Relaxed structures: P63mc GaN(10-10) on Pbca HfO2(001)

3 cells of GaN(10-10) on 1 of HfO2(001), with [0001] along [100]; the film is strained by +4.4% and −2.8% in the plane and −0.8% along its normal. The learned potential PET-MAD placed the film on the substrate, for up to three pairs of terminations. DFT then relaxed up to 6 Å on each side of the interface, with the rest of the substrate held and the rest of the film rigid, and the same atoms of each slab alone.

The interface (42 Ga, 28 Hf, 42 N and 56 O atoms), relaxed in r2SCAN+rVV10:
168
Lattice="5.037 0 0 0 9.9676 0 0 0 50.4" pbc="T T F"
O 2.62 4.955 6.948
O 4.933 9.943 6.951
O 0.306 2.807 7.212
O 2.214 7.791 7.211
Hf 3.788 3.776 7.975
Hf 3.769 8.76 7.977
Hf 1.555 6.196 8.15
Hf 0.967 1.214 8.151
O 2.897 2.089 8.558
O 4.663 7.073 8.557
O 0.092 4.8 9.275
O 2.43 9.782 9.276
O 2.598 4.78 9.454
O 4.961 9.766 9.454
O 0.425 2.192 9.913
O 2.095 7.175 9.912
Hf 3.688 1.139 10.427
Hf 3.872 6.123 10.424
Hf 1.298 3.841 10.809
Hf 1.223 8.825 10.809
O 3.108 2.874 11.305
O 4.449 7.86 11.305
O 2.475 0.21 11.855
O 0.046 5.194 11.854
O 4.986 0.265 12.025
O 2.572 5.249 12.024
O 0.662 2.902 12.605
O 1.856 7.885 12.605
Hf 3.807 3.836 13.067
Hf 3.749 8.819 13.067
Hf 1.288 1.148 13.433
Hf 1.23 6.132 13.433
O 3.181 2.082 13.895
O 4.375 7.066 13.895
O 2.506 4.749 14.492
O 0.012 9.733 14.492
O 5.025 4.749 14.615
O 2.531 9.733 14.615
O 0.662 2.082 15.212
O 1.856 7.066 15.212
Hf 3.807 1.148 15.674
Hf 3.749 6.132 15.674
Hf 1.288 3.836 16.04
Hf 1.23 8.819 16.04
O 3.181 2.902 16.502
O 4.375 7.885 16.502
O 2.506 0.234 17.099
O 0.012 5.218 17.099
O 5.025 0.234 17.222
O 2.531 5.218 17.222
O 0.662 2.902 17.819
O 1.856 7.885 17.819
Hf 3.807 3.836 18.281
Hf 3.749 8.819 18.281
Hf 1.288 1.148 18.647
Hf 1.23 6.132 18.647
O 3.181 2.082 19.109
O 4.375 7.066 19.109
O 2.471 4.738 19.692
O 0.049 9.706 19.694
O 4.997 4.758 19.861
O 2.563 9.75 19.867
O 0.617 2.102 20.413
O 1.887 7.085 20.431
Hf 3.832 1.153 20.904
Hf 3.733 6.102 20.917
Hf 1.275 8.836 21.245
Hf 1.214 3.877 21.289
O 3.048 2.87 21.633
O 4.462 7.836 21.708
O 0.058 0.185 22.331
O 2.454 5.224 22.349
O 2.524 0.22 22.432
O 5.028 5.241 22.435
O 0.489 2.842 23.097
O 1.927 7.898 23.188
Hf 3.685 3.77 23.353
Hf 3.853 8.773 23.404
Hf 1.25 1.153 23.956
Hf 1.35 6.239 24.114
O 2.844 2.294 24.336
O 4.489 7.21 24.521
O 4.453 0.225 24.668
O 3.02 5.035 24.728
N 1.61 0.512 26.073
N 1.637 7.059 26.105
Ga 3.512 0.537 26.288
Ga 3.562 7.093 26.284
N 1.392 3.83 26.383
Ga 3.26 3.904 26.389
Ga 1.008 8.794 26.949
Ga 0.938 2.171 27.119
N 4.04 2.198 27.099
N 4.1 8.79 27.096
Ga 0.952 5.459 27.203
N 4.074 5.505 27.209
N 1.555 8.802 28.88
Ga 3.496 8.801 28.943
N 1.54 2.131 28.984
Ga 3.476 2.155 28.973
N 1.555 5.507 29.041
Ga 3.484 5.506 29.036
Ga 0.974 0.472 29.832
N 4.069 0.491 29.824
N 4.066 3.815 29.839
Ga 0.975 7.179 29.846
Ga 0.967 3.811 29.851
N 4.077 7.171 29.853
N 1.548 0.502 31.706
Ga 3.487 0.499 31.687
N 1.548 3.824 31.706
Ga 3.487 3.821 31.687
N 1.548 7.147 31.706
Ga 3.487 7.144 31.687
Ga 0.969 2.162 32.581
N 4.067 2.162 32.562
Ga 0.969 5.485 32.581
N 4.067 5.484 32.562
Ga 0.969 8.807 32.581
N 4.067 8.807 32.562
N 1.548 2.163 34.439
Ga 3.487 2.16 34.421
N 1.548 5.485 34.439
Ga 3.487 5.483 34.421
N 1.548 8.808 34.439
Ga 3.487 8.805 34.421
Ga 0.969 0.501 35.314
N 4.067 0.5 35.296
Ga 0.969 3.823 35.314
N 4.067 3.823 35.296
Ga 0.969 7.146 35.314
N 4.067 7.145 35.296
N 1.548 0.502 37.173
Ga 3.487 0.499 37.155
N 1.548 3.824 37.173
Ga 3.487 3.821 37.155
N 1.548 7.147 37.173
Ga 3.487 7.144 37.155
Ga 0.969 2.162 38.048
N 4.067 2.162 38.03
Ga 0.969 5.485 38.048
N 4.067 5.484 38.03
Ga 0.969 8.807 38.048
N 4.067 8.807 38.03
N 1.559 2.16 39.906
Ga 3.505 2.16 39.899
N 1.559 5.483 39.906
Ga 3.505 5.483 39.899
N 1.559 8.806 39.906
Ga 3.505 8.806 39.899
Ga 0.958 0.5 40.729
Ga 0.958 3.822 40.729
Ga 0.958 7.145 40.729
N 4.066 0.499 40.759
N 4.066 3.822 40.759
N 4.066 7.144 40.759
N 1.578 0.499 42.64
N 1.578 3.821 42.64
N 1.578 7.144 42.64
Ga 3.511 0.499 42.694
Ga 3.511 3.822 42.694
Ga 3.511 7.145 42.694
Ga 0.832 2.16 43.223
Ga 0.832 5.483 43.223
Ga 0.832 8.805 43.223
N 4.07 2.16 43.455
N 4.07 5.483 43.455
N 4.07 8.805 43.455

The strained slab of P63mc GaN(10-10) alone (42 Ga and 42 N atoms), relaxed in r2SCAN+rVV10:
84
Lattice="5.037 0 0 0 9.9676 0 0 0 30.24" pbc="T T F"
N 1.538 0.491 6.546
N 1.538 3.813 6.546
N 1.538 7.136 6.546
Ga 3.339 0.491 6.751
Ga 3.339 3.813 6.751
Ga 3.339 7.136 6.751
Ga 0.978 2.152 7.292
N 4.081 2.152 7.349
Ga 0.978 5.475 7.292
N 4.082 5.474 7.349
Ga 0.978 8.797 7.292
N 4.081 8.797 7.349
N 1.532 2.152 9.234
N 1.532 5.475 9.235
N 1.532 8.798 9.234
Ga 3.458 2.152 9.253
Ga 3.458 5.474 9.254
Ga 3.458 8.797 9.253
Ga 0.968 0.491 10.088
N 4.061 0.491 10.079
Ga 0.968 3.814 10.088
N 4.061 3.813 10.079
Ga 0.968 7.136 10.088
N 4.061 7.136 10.079
Ga 3.474 0.49 11.938
Ga 3.474 3.812 11.938
Ga 3.474 7.135 11.938
N 1.535 0.493 11.957
N 1.535 3.815 11.957
N 1.535 7.138 11.957
Ga 0.956 2.153 12.832
N 4.054 2.153 12.813
Ga 0.956 5.476 12.832
N 4.054 5.475 12.813
Ga 0.956 8.798 12.832
N 4.054 8.798 12.813
N 1.535 2.154 14.69
Ga 3.474 2.151 14.672
N 1.535 5.476 14.69
Ga 3.474 5.474 14.672
N 1.535 8.799 14.69
Ga 3.474 8.796 14.672
N 4.054 0.491 15.547
N 4.054 3.814 15.547
N 4.054 7.136 15.547
Ga 0.956 0.492 15.566
Ga 0.956 3.814 15.566
Ga 0.956 7.137 15.566
N 1.535 0.493 17.424
Ga 3.474 0.49 17.406
N 1.535 3.815 17.424
Ga 3.474 3.812 17.406
N 1.535 7.138 17.424
Ga 3.474 7.135 17.406
Ga 0.956 2.153 18.299
N 4.054 2.153 18.281
Ga 0.956 5.476 18.299
N 4.054 5.475 18.281
Ga 0.956 8.798 18.299
N 4.054 8.798 18.281
N 1.546 2.151 20.158
Ga 3.491 2.151 20.15
N 1.546 5.474 20.158
Ga 3.491 5.474 20.15
N 1.546 8.797 20.158
Ga 3.491 8.796 20.15
Ga 0.945 0.491 20.98
N 4.052 0.49 21.01
Ga 0.945 3.813 20.98
N 4.052 3.813 21.01
Ga 0.945 7.136 20.98
N 4.052 7.135 21.01
N 1.565 0.49 22.891
Ga 3.498 0.49 22.945
N 1.565 3.812 22.891
Ga 3.498 3.813 22.945
N 1.565 7.135 22.891
Ga 3.498 7.136 22.945
Ga 0.818 2.151 23.474
Ga 0.818 5.474 23.474
Ga 0.818 8.796 23.474
N 4.056 2.151 23.707
N 4.056 5.474 23.707
N 4.056 8.796 23.707
